Relaxed structures from a DFT study of the Si vacancy at the Si core of the Lomer edge dislocation in SiC (F-43m)

They can include metastable forms and reference structures, such as a clean host or a free molecule. Learned potentials proposed many of the starting structures, and made any amorphous part.

The defect in the dipole's cell (C280Si279), relaxed in r2SCAN:
559
Lattice="15.3561 -15.482 -1.5404 15.3562 15.482 1.5401 0 0 12.3218" pbc="T T T"
Si 15.323 -13.822 -0.002
C 13.922 -12.655 -0.002
C 16.98 -12.73 -0.006
Si 15.744 -9.397 -0.005
Si 18.831 -9.448 -0.011
Si 12.731 -9.318 -0.002
Si 9.725 -9.213 0.002
C 14.269 -8.263 -0.004
C 17.311 -8.307 -0.008
C 20.429 -8.35 -0.007
C 8.184 -8.202 0.005
C 11.261 -8.205 -0.001
Si 6.648 -5.185 0.026
Si 9.687 -5.139 -0.006
Si 12.695 -5.052 -0.013
Si 15.707 -4.982 -0.005
Si 18.806 -4.944 -0.004
Si 21.96 -4.874 -0.003
Si 25.125 -4.874 -0.003
C 8.145 -4.156 0.012
C 5.199 -4.067 0.034
C 11.146 -4.03 -0.022
C 14.131 -3.896 -0.005
C 17.193 -3.856 -0.003
C 20.327 -3.788 -0.002
C 26.759 -3.787 -0.001
C 23.543 -3.689 -0.002
Si 9.292 -1.035 -0.01
Si 4.228 -0.68 -0.001
Si 12.155 -0.667 -0.003
Si 1.159 -0.58 0.001
Si 15.222 -0.579 -0.001
Si 18.338 -0.515 0
Si 28.752 -0.515 0
Si 21.543 -0.366 0
Si 25.545 -0.366 0
Si 7.048 -1.018 0.16
C 15.073 -14.906 1.539
Si 14.074 -11.565 1.539
Si 17.126 -11.633 1.535
C 18.761 -10.56 1.533
C 15.664 -10.49 1.536
C 12.675 -10.375 1.54
Si 8.185 -7.192 1.549
Si 11.257 -7.18 1.537
Si 14.272 -7.189 1.534
Si 17.317 -7.192 1.535
Si 20.429 -7.199 1.535
Si 23.542 -7.2 1.535
C 9.717 -6.166 1.537
C 12.758 -6.106 1.53
C 15.775 -6.079 1.535
C 18.857 -6.072 1.536
C 21.984 -6.03 1.536
Si 11.099 -3.009 1.533
Si 14.018 -2.815 1.538
Si 17.079 -2.756 1.538
Si 20.246 -2.664 1.539
Si 26.839 -2.664 1.539
Si 23.543 -2.535 1.539
C 9.577 -2.042 1.528
C 3.941 -1.757 1.542
C 12.422 -1.752 1.536
C 15.445 -1.668 1.538
C 18.546 -1.612 1.539
C 28.539 -1.611 1.54
C 21.764 -1.481 1.54
C 25.321 -1.481 1.54
Si 6.262 1.443 1.539
Si 10.12 1.439 1.536
Si 3.062 1.592 1.534
Si 13.313 1.6 1.538
Si 16.407 1.66 1.54
Si 19.432 1.754 1.541
Si 27.654 1.755 1.54
Si 22.254 2.08 1.542
Si 24.833 2.081 1.542
C 8.186 2.417 1.536
C 4.793 2.65 1.53
C 11.582 2.657 1.535
C 14.753 2.757 1.538
C 17.808 2.825 1.541
C 20.698 3.041 1.543
C 26.388 3.042 1.541
C 23.543 3.317 1.543
Si 6.621 5.951 1.533
Si 9.752 5.954 1.535
Si 12.903 6.043 1.537
Si 15.984 6.085 1.54
Si 18.993 6.157 1.544
Si 22 6.267 1.545
C 8.186 7.118 1.535
C 11.3 7.136 1.537
C 14.42 7.18 1.539
C 17.457 7.217 1.542
C 20.459 7.268 1.547
Si 19.014 10.411 1.548
Si 12.923 10.539 1.538
Si 16.018 10.498 1.539
C 14.536 11.627 1.539
C 17.595 11.581 1.541
C 6.639 -6.195 1.562
Si 8.173 -3.182 1.564
Si 5.245 -3.03 1.571
C 6.756 -2.063 1.62
Si 15.319 -13.819 3.079
C 13.918 -12.653 3.08
C 16.973 -12.724 3.078
Si 15.743 -9.396 3.078
Si 18.828 -9.443 3.077
Si 12.731 -9.317 3.08
Si 9.728 -9.212 3.085
C 14.269 -8.26 3.077
C 17.31 -8.304 3.078
C 20.428 -8.347 3.076
C 8.187 -8.202 3.089
C 11.262 -8.202 3.081
Si 6.647 -5.171 3.097
Si 9.716 -5.162 3.086
Si 12.721 -5.067 3.077
Si 15.719 -4.986 3.078
Si 18.811 -4.945 3.078
Si 21.961 -4.875 3.078
Si 25.123 -4.874 3.078
C 8.179 -4.181 3.1
C 5.176 -4.068 3.107
C 11.183 -4.054 3.076
C 14.151 -3.903 3.077
C 17.203 -3.858 3.078
C 20.331 -3.789 3.078
C 26.753 -3.788 3.079
C 23.542 -3.689 3.079
Si 7.04 -1.026 3.124
Si 9.326 -1.034 3.075
Si 4.183 -0.675 3.081
Si 12.184 -0.673 3.077
Si 1.133 -0.582 3.08
Si 15.237 -0.581 3.079
Si 18.345 -0.516 3.08
Si 28.739 -0.515 3.08
Si 21.545 -0.366 3.081
Si 25.541 -0.366 3.081
C 5.902 0.387 3.078
C 10.466 0.382 3.075
C 2.805 0.516 3.078
C 13.565 0.518 3.078
C 16.654 0.575 3.08
C 19.754 0.669 3.081
C 27.331 0.671 3.08
C 22.724 1.064 3.082
C 24.362 1.064 3.082
Si 8.187 3.59 3.075
Si 4.91 3.765 3.072
Si 11.463 3.766 3.075
Si 14.604 3.852 3.079
Si 17.654 3.914 3.082
Si 20.607 4.094 3.084
Si 26.478 4.096 3.082
Si 23.543 4.283 3.084
C 6.596 4.792 3.074
C 9.777 4.793 3.075
C 12.968 4.925 3.077
C 16.065 4.993 3.081
C 19.051 5.103 3.085
C 22.011 5.263 3.086
C 25.073 5.265 3.083
Si 11.3 8.285 3.077
Si 14.412 8.293 3.079
Si 17.449 8.285 3.084
Si 20.457 8.284 3.091
C 12.871 9.413 3.078
C 15.952 9.403 3.08
C 18.96 9.361 3.089
C 9.744 9.453 3.077
Si 14.648 12.727 3.081
Si 17.703 12.663 3.083
C 16.279 13.813 3.08
C 15.077 -14.906 4.62
Si 14.076 -11.565 4.621
Si 17.13 -11.635 4.621
C 18.767 -10.565 4.621
C 15.667 -10.491 4.621
C 12.677 -10.375 4.622
Si 8.185 -7.189 4.63
Si 11.263 -7.183 4.626
Si 14.277 -7.192 4.621
Si 17.318 -7.191 4.619
Si 20.43 -7.198 4.617
Si 23.543 -7.199 4.617
C 6.639 -6.182 4.636
C 9.724 -6.171 4.632
C 12.765 -6.112 4.622
C 15.778 -6.08 4.619
C 18.86 -6.072 4.618
C 21.985 -6.03 4.618
Si 8.18 -3.167 4.631
Si 5.253 -3.013 4.638
Si 11.114 -3.013 4.618
Si 14.027 -2.818 4.618
Si 17.084 -2.757 4.619
Si 20.248 -2.665 4.619
Si 26.837 -2.664 4.62
Si 23.542 -2.535 4.62
C 6.765 -2.042 4.645
C 9.598 -2.044 4.615
C 3.935 -1.755 4.622
C 12.434 -1.753 4.617
C 15.453 -1.668 4.619
C 18.549 -1.612 4.62
C 28.536 -1.611 4.62
C 21.766 -1.481 4.62
C 25.32 -1.48 4.621
Si 10.135 1.442 4.614
Si 6.239 1.451 4.611
Si 3.054 1.601 4.617
Si 13.319 1.601 4.617
Si 16.41 1.661 4.62
Si 19.434 1.754 4.622
Si 27.652 1.756 4.621
Si 22.254 2.081 4.623
Si 24.833 2.081 4.622
C 8.186 2.422 4.612
C 4.782 2.663 4.613
C 11.589 2.662 4.615
C 14.756 2.759 4.619
C 17.81 2.826 4.622
C 20.699 3.042 4.623
C 26.387 3.043 4.622
C 23.543 3.317 4.623
Si 6.62 5.955 4.614
Si 9.753 5.956 4.615
Si 12.903 6.043 4.618
Si 15.984 6.086 4.623
Si 18.992 6.156 4.627
Si 22.001 6.268 4.627
C 8.186 7.12 4.616
C 11.301 7.137 4.617
C 14.419 7.181 4.62
C 17.458 7.219 4.627
C 20.458 7.266 4.632
Si 18.998 10.405 4.634
Si 12.917 10.538 4.62
Si 16.006 10.495 4.622
C 14.524 11.624 4.621
C 17.574 11.576 4.623
Si 9.329 -1.031 6.149
C 5.911 0.393 6.147
Si 8.189 3.595 6.149
Si 15.332 -13.822 6.161
C 13.928 -12.656 6.162
C 16.991 -12.734 6.163
Si 15.746 -9.396 6.161
Si 18.831 -9.444 6.16
Si 12.733 -9.318 6.164
Si 9.728 -9.214 6.165
C 14.271 -8.262 6.162
C 17.312 -8.305 6.16
C 20.431 -8.348 6.158
C 8.187 -8.205 6.166
C 11.264 -8.205 6.167
Si 6.649 -5.163 6.175
Si 9.708 -5.15 6.173
Si 12.715 -5.063 6.164
Si 15.717 -4.985 6.16
Si 18.81 -4.944 6.159
Si 21.961 -4.874 6.159
Si 25.124 -4.874 6.159
C 8.168 -4.158 6.177
C 5.207 -4.029 6.196
C 11.176 -4.045 6.167
C 14.147 -3.901 6.16
C 17.201 -3.857 6.16
C 20.331 -3.788 6.159
C 26.755 -3.787 6.16
C 23.543 -3.689 6.16
Si 7.051 -1.013 6.153
Si 4.192 -0.671 6.157
Si 12.181 -0.669 6.156
Si 1.139 -0.58 6.16
Si 15.235 -0.58 6.159
Si 18.344 -0.516 6.16
Si 28.743 -0.515 6.16
Si 21.545 -0.366 6.161
Si 25.542 -0.366 6.161
C 10.466 0.387 6.153
C 2.812 0.517 6.158
C 13.563 0.519 6.158
C 16.653 0.575 6.16
C 19.754 0.669 6.162
C 27.333 0.671 6.161
C 22.724 1.064 6.163
C 24.363 1.064 6.162
Si 4.919 3.757 6.158
Si 11.461 3.765 6.157
Si 14.602 3.85 6.161
Si 17.652 3.913 6.163
Si 20.606 4.093 6.164
Si 26.48 4.095 6.163
Si 23.544 4.281 6.164
C 6.598 4.793 6.154
C 9.777 4.795 6.154
C 12.967 4.924 6.16
C 16.063 4.991 6.163
C 19.05 5.1 6.166
C 22.012 5.261 6.166
C 25.075 5.263 6.164
Si 11.299 8.285 6.159
Si 14.411 8.292 6.162
Si 17.45 8.288 6.171
Si 20.459 8.289 6.172
C 12.869 9.412 6.16
C 15.95 9.402 6.163
C 18.963 9.369 6.18
C 9.744 9.453 6.159
Si 14.644 12.726 6.161
Si 17.698 12.663 6.162
C 16.275 13.814 6.161
C 15.11 -14.91 7.702
Si 14.08 -11.566 7.701
Si 17.137 -11.637 7.7
C 18.775 -10.57 7.698
C 15.672 -10.494 7.7
C 12.679 -10.377 7.703
Si 8.184 -7.194 7.705
Si 11.256 -7.18 7.708
Si 14.272 -7.19 7.702
Si 17.317 -7.19 7.7
Si 20.43 -7.198 7.698
Si 23.543 -7.199 7.698
C 6.639 -6.193 7.702
C 9.714 -6.167 7.713
C 12.759 -6.109 7.705
C 15.774 -6.078 7.701
C 18.858 -6.071 7.699
C 21.985 -6.029 7.699
Si 8.164 -3.151 7.715
Si 5.295 -2.965 7.738
Si 11.082 -2.994 7.705
Si 14.011 -2.812 7.699
Si 17.076 -2.754 7.7
Si 20.245 -2.664 7.7
Si 26.842 -2.663 7.701
Si 23.543 -2.535 7.7
C 9.563 -2.02 7.707
C 3.95 -1.751 7.699
C 12.411 -1.748 7.698
C 15.439 -1.666 7.7
C 18.543 -1.611 7.701
C 28.545 -1.61 7.701
C 21.764 -1.481 7.701
C 25.324 -1.48 7.701
Si 6.304 1.429 7.682
Si 10.098 1.449 7.689
Si 3.082 1.59 7.702
Si 13.303 1.601 7.698
Si 16.402 1.66 7.701
Si 19.431 1.754 7.702
Si 27.658 1.755 7.702
Si 22.254 2.08 7.703
Si 24.835 2.08 7.703
C 8.193 2.424 7.682
C 4.815 2.634 7.704
C 11.575 2.656 7.698
C 14.747 2.755 7.701
C 17.806 2.824 7.703
C 20.698 3.04 7.704
C 26.391 3.042 7.703
C 23.544 3.316 7.704
Si 6.623 5.953 7.696
Si 9.753 5.955 7.696
Si 12.903 6.043 7.7
Si 15.983 6.085 7.704
Si 18.992 6.155 7.706
Si 22.001 6.266 7.706
C 8.187 7.12 7.697
C 11.301 7.136 7.699
C 14.419 7.18 7.702
C 17.457 7.216 7.707
C 20.459 7.264 7.707
Si 19.017 10.425 7.721
Si 12.919 10.538 7.701
Si 16.012 10.497 7.703
C 14.528 11.625 7.702
C 17.581 11.58 7.705
C 6.811 -1.912 7.801
C 7.183 -0.847 8.826
Si 15.337 -13.823 9.24
C 13.931 -12.658 9.24
C 16.999 -12.738 9.237
Si 15.746 -9.397 9.239
Si 18.832 -9.446 9.235
Si 12.732 -9.319 9.242
Si 9.726 -9.214 9.245
C 14.27 -8.263 9.241
C 17.312 -8.306 9.238
C 20.431 -8.349 9.237
C 8.184 -8.204 9.246
C 11.262 -8.206 9.244
Si 6.648 -5.177 9.236
Si 12.698 -5.056 9.244
Si 15.707 -4.981 9.24
Si 18.806 -4.943 9.239
Si 21.96 -4.874 9.239
Si 25.126 -4.873 9.24
C 5.205 -4.05 9.243
C 11.153 -4.039 9.241
C 14.13 -3.896 9.24
C 17.193 -3.855 9.24
C 20.328 -3.788 9.24
C 26.76 -3.787 9.241
C 23.544 -3.689 9.24
Si 9.092 -0.999 9.181
Si 4.302 -0.694 9.23
Si 12.108 -0.668 9.233
Si 1.183 -0.583 9.239
Si 15.207 -0.579 9.238
Si 18.334 -0.516 9.241
Si 28.76 -0.515 9.241
Si 21.543 -0.367 9.242
Si 25.548 -0.366 9.241
C 6.135 0.2 9.184
C 10.333 0.376 9.231
C 2.89 0.497 9.242
C 13.513 0.516 9.239
C 16.633 0.574 9.241
C 19.746 0.669 9.242
C 27.347 0.669 9.242
C 22.724 1.062 9.243
C 24.366 1.063 9.243
Si 8.192 3.588 9.232
Si 4.93 3.747 9.234
Si 11.46 3.764 9.237
Si 14.6 3.85 9.241
Si 17.651 3.913 9.243
Si 20.606 4.092 9.245
Si 26.481 4.094 9.243
Si 23.544 4.281 9.244
C 6.604 4.788 9.235
C 9.777 4.792 9.237
C 12.965 4.923 9.239
C 16.062 4.99 9.243
C 19.05 5.1 9.245
C 22.012 5.26 9.246
C 25.075 5.262 9.245
Si 11.3 8.286 9.24
Si 14.413 8.294 9.242
Si 17.453 8.288 9.247
Si 20.459 8.284 9.246
C 12.872 9.413 9.241
C 15.955 9.404 9.245
C 9.745 9.453 9.24
Si 14.654 12.728 9.241
Si 17.715 12.666 9.242
C 16.29 13.815 9.241
Si 9.684 -5.137 9.253
C 8.144 -4.147 9.252
C 18.966 9.366 9.251
C 9.394 -2.005 10.733
Si 6.337 1.372 10.74
C 4.841 2.599 10.747
C 15.09 -14.911 10.779
Si 14.079 -11.567 10.78
Si 17.135 -11.639 10.774
C 18.777 -10.578 10.766
C 15.671 -10.494 10.777
C 12.678 -10.377 10.781
Si 8.18 -7.189 10.786
Si 11.253 -7.179 10.782
Si 14.27 -7.19 10.779
Si 17.315 -7.19 10.777
Si 20.429 -7.199 10.777
Si 23.543 -7.2 10.778
C 6.637 -6.181 10.789
C 9.712 -6.167 10.784
C 12.755 -6.109 10.778
C 15.771 -6.078 10.778
C 18.856 -6.071 10.778
C 21.984 -6.03 10.778
Si 5.465 -3.056 10.812
Si 7.925 -3.118 10.805
Si 10.987 -2.979 10.757
Si 13.975 -2.812 10.778
Si 17.063 -2.754 10.779
Si 20.241 -2.664 10.78
Si 26.85 -2.664 10.781
Si 23.544 -2.536 10.78
C 4.128 -1.765 10.782
C 12.341 -1.745 10.775
C 15.411 -1.665 10.779
C 18.533 -1.61 10.781
C 28.566 -1.609 10.781
C 21.761 -1.481 10.781
C 25.33 -1.48 10.781
Si 10.099 1.446 10.772
Si 3.091 1.584 10.774
Si 13.299 1.601 10.778
Si 16.4 1.66 10.781
Si 19.43 1.754 10.783
Si 27.66 1.755 10.782
Si 22.254 2.08 10.784
Si 24.835 2.08 10.783
C 8.205 2.406 10.778
C 11.574 2.652 10.775
C 14.745 2.753 10.78
C 17.805 2.824 10.783
C 20.698 3.04 10.784
C 26.392 3.041 10.783
C 23.544 3.316 10.784
Si 6.624 5.951 10.776
Si 9.753 5.954 10.778
Si 12.903 6.043 10.78
Si 15.984 6.085 10.783
Si 18.993 6.156 10.785
Si 22 6.266 10.786
C 8.188 7.119 10.778
C 11.301 7.136 10.779
C 14.42 7.18 10.781
C 17.458 7.217 10.785
C 20.46 7.266 10.787
Si 19.02 10.42 10.789
Si 12.925 10.54 10.782
Si 16.021 10.5 10.785
C 14.538 11.628 10.782
C 17.597 11.583 10.784
C 5.916 0.372 12.308
C 10.435 0.382 12.312
C 2.833 0.501 12.315
C 13.546 0.516 12.318
C 16.644 0.574 12.321
C 19.75 0.669 12.322
C 27.339 0.669 12.321
C 22.724 1.063 12.324
C 24.364 1.063 12.323
Si 8.189 3.586 12.317
Si 4.933 3.736 12.3
Si 11.459 3.762 12.316
Si 14.601 3.849 12.32
Si 17.652 3.913 12.323
Si 20.606 4.093 12.325
Si 26.48 4.095 12.323
Si 23.543 4.281 12.325
C 6.602 4.785 12.313
C 9.777 4.79 12.317
C 12.966 4.922 12.318
C 16.063 4.99 12.322
C 19.051 5.101 12.325
C 22.011 5.261 12.326
C 25.074 5.262 12.325
Si 11.3 8.285 12.319
Si 14.414 8.293 12.321
Si 17.453 8.288 12.324
Si 20.461 8.288 12.327
C 12.873 9.413 12.321
C 15.955 9.404 12.322
C 18.965 9.368 12.327
C 9.745 9.453 12.319
Si 14.68 12.726 12.321
Si 17.788 12.656 12.322
C 16.352 13.815 12.322
